Relaxed point defects in Ag2CdSnSe3S (Cm)

Each is one defect in a periodic cell, named by the atoms that it adds and removes. Nearby atoms may have rearranged, and its site needn't be the most stable one. Unless it was free, the lattice is the bulk crystal's, which may come from another functional.

Se in place of one S atom (Ag12Cd6S5Se19Sn6, charge -2), relaxed in r2SCAN+rVV10:
48
Lattice="4.1094 8.3996 -6.1159 4.1803 8.3996 6.1154 8.2898 -8.3996 -0.0004" pbc="T T T"
Se 4.184 8.372 -4.723
S 8.166 4.177 -4.565
Cd 10.332 4.214 -3.176
Cd 6.292 8.405 -3.171
Sn 10.41 0.023 -3.095
Sn 6.225 4.2 -3.111
Se 10.387 10.486 -1.653
Se 6.142 -2.102 -1.624
Se 10.361 -2.112 -1.554
Se 2.11 2.083 -1.608
Se 6.179 2.142 -1.626
Se 10.283 2.156 -1.55
Se 6.265 6.248 -1.612
Se 14.453 6.317 -1.564
Se 10.322 6.363 -1.605
Se 6.277 10.479 -1.565
Ag 8.315 14.675 -0.16
Ag 8.269 -6.291 -0.089
Ag 8.227 -1.929 -0.086
Ag 12.425 2.251 -0.116
Ag 8.202 1.899 0.007
Ag 4.134 2.241 0.044
Ag 12.371 6.141 0.02
Ag 4.175 6.19 -0.021
Ag 8.355 10.333 -0.009
Ag 12.402 10.605 0.032
Ag 4.132 -2.251 0.065
Ag 8.284 6.404 0.069
Se 8.312 -4.134 1.374
Se 4.361 0 1.406
Se 8.483 4.152 1.373
Se 4.228 8.438 1.379
Se 12.517 8.378 1.403
Se 8.425 12.57 1.403
S 8.277 -0.033 1.547
S 4.134 4.231 1.512
S 12.459 4.159 1.52
S 8.198 8.399 1.533
Cd 6.281 4.214 2.846
Cd 10.362 8.408 2.895
Sn 6.337 0.005 3.008
Cd 10.414 -0.003 2.964
Sn 2.108 4.202 2.987
Sn 10.483 4.204 2.991
Sn 6.234 8.413 2.99
Cd 6.264 12.621 2.951
Se 10.342 2.131 4.508
Se 6.338 6.316 4.464

Cd in place of one Ag atom (Ag11Cd7S6Se18Sn6, charge -1), relaxed in r2SCAN+rVV10:
48
Lattice="4.1094 8.3996 -6.1159 4.1803 8.3996 6.1154 8.2898 -8.3996 -0.0004" pbc="T T T"
S 4.188 8.415 -4.678
S 8.152 4.156 -4.58
Cd 10.282 4.188 -3.155
Cd 6.281 8.389 -3.236
Sn 10.398 0.017 -3.108
Sn 6.209 4.196 -3.123
Se 10.361 10.457 -1.653
Se 6.112 -2.107 -1.612
Se 2.14 2.056 -1.627
Se 6.14 2.141 -1.634
Se 6.248 6.256 -1.64
Se 10.317 6.335 -1.603
Se 14.444 6.26 -1.561
Se 6.308 10.461 -1.595
Se 10.398 -2.135 -1.538
Se 10.251 2.151 -1.527
Ag 8.233 -1.94 -0.153
Ag 12.435 2.257 -0.193
Cd 8.302 -6.359 -0.059
Ag 8.28 14.837 -0.083
Ag 4.073 -2.293 0.033
Ag 8.158 1.873 0.012
Ag 12.358 6.11 0.043
Ag 4.205 6.222 0.011
Ag 8.357 10.363 0.046
Ag 12.374 10.576 0.029
Ag 4.148 2.234 0.093
Ag 8.265 6.374 0.062
Se 8.318 -4.144 1.391
Se 4.36 -0.039 1.373
Se 8.454 4.122 1.386
Se 12.473 8.353 1.388
Se 4.213 8.472 1.377
Se 8.411 12.628 1.384
S 8.266 -0.075 1.54
S 12.455 4.11 1.511
S 4.097 4.242 1.521
S 8.163 8.384 1.523
Cd 10.394 -0.068 2.947
Cd 6.258 4.18 2.862
Cd 14.542 4.245 2.934
Cd 10.335 8.4 2.891
Sn 6.32 -0.026 3.004
Sn 2.128 4.169 3.011
Sn 10.478 4.219 2.975
Sn 6.211 8.361 2.967
Se 10.343 2.097 4.519
Se 6.261 6.304 4.466

Cd in place of one Ag atom (Ag11Cd7S6Se18Sn6, atomic moments summing to 0.7 μB), relaxed in r2SCAN+rVV10:
48
Lattice="4.1094 8.3996 -6.1159 4.1803 8.3996 6.1154 8.2898 -8.3996 -0.0004" pbc="T T T"
S 12.391 0.029 -4.616
S 8.161 4.198 -4.579
Cd 10.286 4.209 -3.16
Cd 6.249 8.383 -3.185
Sn 10.371 0.029 -3.111
Sn 6.21 4.196 -3.124
Se 6.174 -2.128 -1.606
Se 10.382 -2.059 -1.585
Se 2.119 2.057 -1.612
Se 6.191 2.143 -1.622
Se 10.311 2.104 -1.576
Se 6.209 6.245 -1.618
Se 14.475 6.248 -1.575
Se 10.327 6.354 -1.602
Se 6.222 10.485 -1.585
Se 10.357 10.453 -1.623
Cd 8.275 -6.358 -0.055
Ag 8.265 -1.931 -0.066
Ag 4.108 -2.253 0.009
Ag 8.23 1.938 0.017
Ag 12.407 2.257 -0.046
Ag 12.385 6.134 0.005
Ag 4.152 6.18 0.021
Ag 8.253 6.435 0.024
Ag 8.294 10.354 0.005
Ag 8.274 14.84 -0.018
Ag 4.168 2.229 0.052
Ag 12.37 10.61 0.054
Se 8.358 -4.153 1.41
Se 4.304 -0.019 1.396
Se 8.441 4.185 1.393
Se 4.229 8.434 1.392
Se 12.531 8.369 1.392
Se 8.397 12.605 1.392
S 8.246 -0.022 1.543
S 4.112 4.212 1.529
S 12.413 4.176 1.542
S 8.2 8.404 1.545
Cd 10.383 -0.064 2.943
Cd 6.26 4.188 2.911
Cd 14.536 4.245 2.94
Cd 10.366 8.4 2.917
Sn 6.292 -0.007 2.999
Sn 2.156 4.166 3.016
Sn 10.444 4.226 2.983
Sn 6.234 8.363 2.975
Se 10.326 2.119 4.506
Se 6.243 6.326 4.502

Sn in place of one Ag atom (Ag11Cd6S6Se18Sn7, charge -1), loosely relaxed in r2SCAN+rVV10:
48
Lattice="4.1094 8.3996 -6.1159 4.1803 8.3996 6.1154 8.2898 -8.3996 -0.0004" pbc="T T T"
S 8.125 4.215 -4.593
S 4.149 8.192 -4.091
Cd 10.353 4.016 -3.334
Cd 6.236 0.125 -3.129
Sn 6.227 4.289 -3.059
Sn 10.358 -0.067 -2.881
Cd 6.336 8.671 -2.849
Se 2.044 2.041 -1.666
Se 10.442 6.199 -1.708
Se 6.212 -2.067 -1.621
Se 10.433 10.352 -1.612
Se 6.325 10.903 -1.551
Se 10.256 2.059 -1.486
Se 6.167 2.237 -1.538
Se 6.237 6.318 -1.533
Se 10.247 -2.127 -1.382
Se 14.786 6.682 -1.392
Sn 7.876 -7.169 -0.39
Ag 12.58 6.156 -0.164
Ag 12.469 2.371 -0.133
Ag 8.401 6.506 -0.062
Ag 4.166 -2.177 0.049
Ag 8.352 10.395 -0.019
Ag 4.032 2.267 0.075
Ag 4.149 6.12 0.081
Ag 12.451 10.535 0.14
Ag 8.119 -2.512 0.211
Ag 8.182 1.856 0.158
Ag 8.566 14.861 0.166
Se 8.168 -4.949 1.092
Se 8.348 4.249 1.283
Se 4.317 8.491 1.299
S 8.181 -0.273 1.415
Se 4.222 0.021 1.489
S 12.396 4.281 1.5
Se 12.624 8.329 1.511
S 8.309 8.425 1.52
Se 8.406 12.588 1.469
S 4.086 4.196 1.617
Cd 10.373 -0.025 2.759
Sn 10.364 4.406 2.839
Sn 10.159 -3.783 2.895
Cd 6.217 4.13 2.915
Sn 6.305 8.373 2.904
Sn 6.302 -0.093 2.972
Cd 14.501 4.296 2.963
Se 9.997 2.27 4.138
Se 6.338 6.342 4.453

Sn in place of one Ag atom (Ag11Cd6S6Se18Sn7, atomic moments summing to 0.7 μB), loosely relaxed in r2SCAN+rVV10:
48
Lattice="4.1094 8.3996 -6.1159 4.1803 8.3996 6.1154 8.2898 -8.3996 -0.0004" pbc="T T T"
S 8.14 4.214 -4.626
S 4.113 8.21 -4.112
Cd 10.329 4.062 -3.325
Sn 6.222 4.248 -3.117
Sn 10.336 -0.039 -2.887
Cd 6.347 8.448 -2.875
Se 2.199 2.132 -1.784
Se 6.183 -2.076 -1.662
Se 10.462 6.235 -1.743
Se 6.181 2.179 -1.632
Se 14.585 6.428 -1.557
Se 10.42 10.389 -1.63
Se 10.253 2.097 -1.517
Se 6.224 6.194 -1.491
Se 6.331 10.679 -1.522
Se 10.222 -2.11 -1.421
Sn 8.155 -7.035 -0.381
Ag 12.441 2.301 -0.128
Ag 8.437 6.459 -0.107
Ag 4.137 -2.211 -0.016
Ag 12.477 6.139 -0.046
Ag 8.35 15.056 -0.003
Ag 8.159 1.908 0.103
Ag 4.123 2.198 0.053
Ag 4.083 6.14 0.063
Ag 8.397 10.467 0.072
Ag 12.42 10.552 0.101
Ag 8.08 -2.355 0.161
Se 8.27 -4.765 1.135
Se 8.357 4.24 1.32
Se 4.281 8.463 1.328
S 8.194 -0.178 1.423
S 8.295 8.398 1.447
Se 8.443 12.733 1.358
Se 4.222 -0.024 1.46
S 12.388 4.201 1.506
Se 12.647 8.339 1.464
S 4.124 4.167 1.561
Cd 10.358 -0.021 2.809
Sn 10.331 -4.104 2.937
Cd 6.241 4.183 2.948
Sn 10.375 4.358 2.856
Cd 14.556 4.39 2.856
Sn 6.322 8.394 2.863
Cd 10.411 8.475 2.893
Sn 6.297 -0.05 2.954
Se 10.143 2.25 4.261
Se 6.275 6.405 4.458

One Sn vacancy (Ag12Cd6S6Se18Sn5, charge -2, atomic moments summing to 1.5 μB), loosely relaxed in r2SCAN+rVV10:
47
Lattice="4.1094 8.3996 -6.1159 4.1803 8.3996 6.1154 8.2898 -8.3996 -0.0004" pbc="T T T"
S 12.367 0.018 -4.577
S 8.187 4.239 -4.622
Cd 6.33 8.438 -3.264
Sn 10.357 0.038 -3.183
Sn 6.263 4.213 -3.103
Cd 10.367 4.389 -3.124
Se 10.427 10.062 -1.971
Se 10.298 6.555 -1.764
Se 10.326 2.1 -1.665
Se 6.218 -2.163 -1.58
Se 10.364 -2.019 -1.646
Se 2.077 2.027 -1.603
Se 6.21 2.176 -1.555
Se 14.484 6.227 -1.565
Se 6.242 6.273 -1.599
Se 6.299 10.568 -1.556
Ag 8.686 10.459 -0.174
Ag 12.145 6.045 -0.138
Ag 12.04 10.71 -0.08
Ag 8.215 -6.404 -0.03
Ag 12.422 2.204 -0.038
Ag 4.155 6.16 0.014
Ag 8.469 6.405 0.006
Ag 8.313 14.847 -0.031
Ag 8.33 -1.775 0.08
Ag 8.342 1.712 0.101
Ag 4.108 -1.961 0.159
Ag 4.086 1.949 0.176
Se 12.53 8.379 1.338
Se 8.429 -4.162 1.39
Se 8.38 4.142 1.362
Se 8.415 12.591 1.417
S 4.08 4.163 1.515
S 12.347 4.193 1.539
Se 4.201 8.402 1.468
S 8.226 8.468 1.489
Se 4.523 0.011 1.741
S 8.034 -0.039 1.729
Cd 10.177 -0.028 2.886
Cd 14.509 4.19 2.936
Cd 6.214 3.98 3.028
Sn 2.138 4.198 3.004
Sn 10.364 4.19 2.993
Sn 6.279 8.378 2.963
Cd 10.375 8.414 2.958
Se 10.261 2.157 4.543
Se 6.316 6.303 4.465

One Sn vacancy (Ag12Cd6S6Se18Sn5), relaxed in r2SCAN+rVV10:
47
Lattice="4.1094 8.3996 -6.1159 4.1803 8.3996 6.1154 8.2898 -8.3996 -0.0004" pbc="T T T"
S 12.212 -0.009 -4.588
S 8.268 4.366 -4.478
Sn 10.215 0.012 -3.156
Sn 6.239 4.216 -3.157
Cd 10.418 4.278 -3.078
Cd 5.562 8.422 -2.725
Se 10.388 -2.058 -1.672
Se 6.252 -2.186 -1.616
Se 1.911 2 -1.608
Se 10.334 2.048 -1.639
Se 6.265 2.179 -1.601
Se 6.265 6.221 -1.557
Se 14.447 6.275 -1.649
Se 6.3 10.612 -1.567
Se 10.417 6.319 -1.512
Se 10.353 10.536 -1.533
Ag 4.026 -2.819 -0.469
Ag 4.037 2.769 -0.449
Ag 12.415 2.189 -0.056
Ag 8.12 -6.429 0.029
Ag 8.335 -2.032 -0.045
Ag 4.134 6.043 0.009
Ag 8.363 6.521 -0.004
Ag 12.38 10.882 0.02
Ag 8.307 2.061 0.06
Ag 12.435 6.137 0.093
Ag 8.358 10.288 0.053
Ag 8.136 14.781 0.059
S 8.38 -0.019 1.336
Se 4.321 8.352 1.328
Se 12.471 8.493 1.31
Se 8.396 -4.222 1.395
Se 8.4 4.284 1.413
Se 8.4 12.563 1.408
S 12.393 4.128 1.53
S 4.098 4.11 1.57
S 8.262 8.389 1.605
Cd 10.397 -0.016 2.813
Cd 6.225 12.553 2.941
Sn 2.103 4.226 2.968
Cd 6.256 4.156 2.974
Sn 10.428 4.158 2.962
Sn 6.265 8.374 2.968
Cd 10.403 8.394 2.969
Se 6.881 0.018 3.226
Se 10.312 2.105 4.459
Se 6.075 6.359 4.497

One Sn vacancy (Ag12Cd6S6Se18Sn5, charge +2), relaxed in r2SCAN+rVV10:
47
Lattice="4.1094 8.3996 -6.1159 4.1803 8.3996 6.1154 8.2898 -8.3996 -0.0004" pbc="T T T"
S 12.173 0.015 -4.566
S 8.253 4.358 -4.506
Sn 10.202 0.031 -3.11
Sn 6.248 4.181 -3.131
Cd 10.401 4.234 -3.106
Cd 5.569 8.404 -2.743
Se 1.879 1.995 -1.661
Se 10.437 6.565 -1.678
Se 10.508 10.301 -1.698
Se 6.269 -2.166 -1.571
Se 10.353 -2.031 -1.6
Se 10.335 2.066 -1.556
Se 6.266 2.164 -1.556
Se 6.286 6.206 -1.566
Se 14.487 6.221 -1.6
Se 6.337 10.58 -1.562
Ag 4.018 -2.792 -0.478
Ag 3.997 2.723 -0.468
Ag 12.476 2.2 -0.023
Ag 4.158 5.996 0.009
Ag 12.418 6.227 0.031
Ag 8.404 6.461 -0.019
Ag 8.483 10.345 -0.04
Ag 8.155 -6.405 0.054
Ag 8.336 -1.899 0.073
Ag 8.311 1.907 0.115
Ag 12.451 10.814 0.07
Ag 8.191 14.802 0.108
Se 4.26 8.327 1.316
Se 8.402 -4.181 1.415
Se 8.47 4.24 1.363
Se 12.424 8.492 1.39
Se 8.429 12.541 1.405
S 12.399 4.212 1.464
S 8.25 8.408 1.528
S 4.109 4.044 1.562
S 8.248 -0.004 1.658
Se 6.348 0.021 2.901
Cd 6.297 4.172 2.886
Cd 14.506 4.193 2.934
Sn 6.257 8.362 2.919
Cd 10.518 -0.015 3.004
Sn 2.127 4.193 2.976
Sn 10.48 4.219 2.958
Cd 10.312 8.397 3.009
Se 10.343 2.18 4.474
Se 6.066 6.319 4.457

One Sn vacancy (Ag12Cd6S6Se18Sn5, charge -1, atomic moments summing to 0.7 μB), loosely relaxed in r2SCAN+rVV10:
47
Lattice="4.1094 8.3996 -6.1159 4.1803 8.3996 6.1154 8.2898 -8.3996 -0.0004" pbc="T T T"
S 8.116 4.243 -4.695
S 12.389 0.004 -4.539
Cd 10.326 3.773 -3.599
Cd 6.371 8.392 -3.269
Sn 10.433 -0.058 -3.084
Sn 6.253 4.224 -3.065
Sn 6.21 12.58 -3.017
Se 10.404 7.262 -1.816
Se 10.381 9.64 -1.763
Se 10.498 -2.114 -1.576
Se 1.944 2.077 -1.591
Se 10.434 2.061 -1.611
Se 6.219 -2.199 -1.529
Se 6.162 2.185 -1.543
Se 14.265 6.228 -1.511
Se 6.47 6.252 -1.53
Se 6.401 10.524 -1.525
Ag 8.391 -1.599 -0.072
Ag 8.299 1.656 -0.065
Ag 8.127 14.887 -0.072
Ag 12.575 2.221 0.01
Ag 4.373 6.13 0.046
Ag 11.865 6.213 0.005
Ag 8.863 6.329 -0.002
Ag 8.739 10.455 0.02
Ag 11.926 10.61 0.009
Ag 8.096 -6.347 0.095
Ag 4.083 -1.916 0.073
Ag 3.998 1.888 0.069
Se 8.444 4.096 1.33
Se 8.468 -4.035 1.379
Se 8.433 12.652 1.416
S 3.987 4.089 1.508
S 12.295 4.245 1.505
Se 4.199 8.386 1.479
S 8.215 8.386 1.544
Se 12.575 8.402 1.486
Se 4.496 -0.007 1.645
S 8.073 0.02 1.662
Cd 6.198 4.54 2.578
Cd 10.174 -0.03 2.877
Cd 14.485 4.186 2.877
Sn 6.254 8.43 2.995
Cd 10.352 8.386 3.028
Sn 10.373 4.164 3.057
Se 6.202 6.332 4.501
Se 10.193 2.133 4.593

One Sn vacancy (Ag12Cd6S6Se18Sn5, charge +1, atomic moments summing to 0.7 μB), loosely relaxed in r2SCAN+rVV10:
47
Lattice="4.1094 8.3996 -6.1159 4.1803 8.3996 6.1154 8.2898 -8.3996 -0.0004" pbc="T T T"
S 12.203 0.003 -4.578
S 8.275 4.363 -4.485
Sn 10.217 0.021 -3.137
Sn 6.252 4.2 -3.149
Cd 10.425 4.261 -3.082
Cd 5.585 8.418 -2.744
Se 6.264 -2.177 -1.601
Se 10.37 -2.047 -1.64
Se 1.903 1.995 -1.629
Se 10.324 2.054 -1.594
Se 6.269 2.174 -1.583
Se 6.265 6.213 -1.562
Se 14.458 6.258 -1.633
Se 10.437 6.429 -1.574
Se 10.403 10.434 -1.589
Se 6.308 10.605 -1.562
Ag 4.034 -2.809 -0.47
Ag 4.026 2.752 -0.457
Ag 8.127 -6.428 0.025
Ag 8.336 -1.996 0.01
Ag 12.428 2.193 -0.046
Ag 4.135 6.027 0.013
Ag 8.368 6.502 -0.023
Ag 8.383 10.309 0.031
Ag 12.398 10.87 0.031
Ag 8.301 2.001 0.103
Ag 12.441 6.184 0.087
Ag 8.148 14.795 0.075
Se 4.314 8.344 1.319
Se 12.461 8.506 1.345
Se 8.402 -4.221 1.405
Se 8.429 4.274 1.391
Se 8.418 12.56 1.403
S 8.345 -0.024 1.475
S 12.4 4.162 1.503
S 4.11 4.086 1.568
S 8.261 8.389 1.583
Cd 10.465 -0.014 2.883
Cd 6.279 4.156 2.945
Cd 6.227 12.565 2.939
Se 6.554 0.011 3.027
Sn 2.119 4.215 2.97
Sn 10.453 4.183 2.959
Sn 6.266 8.363 2.956
Cd 10.377 8.398 2.985
Se 10.316 2.134 4.46
Se 6.075 6.336 4.488
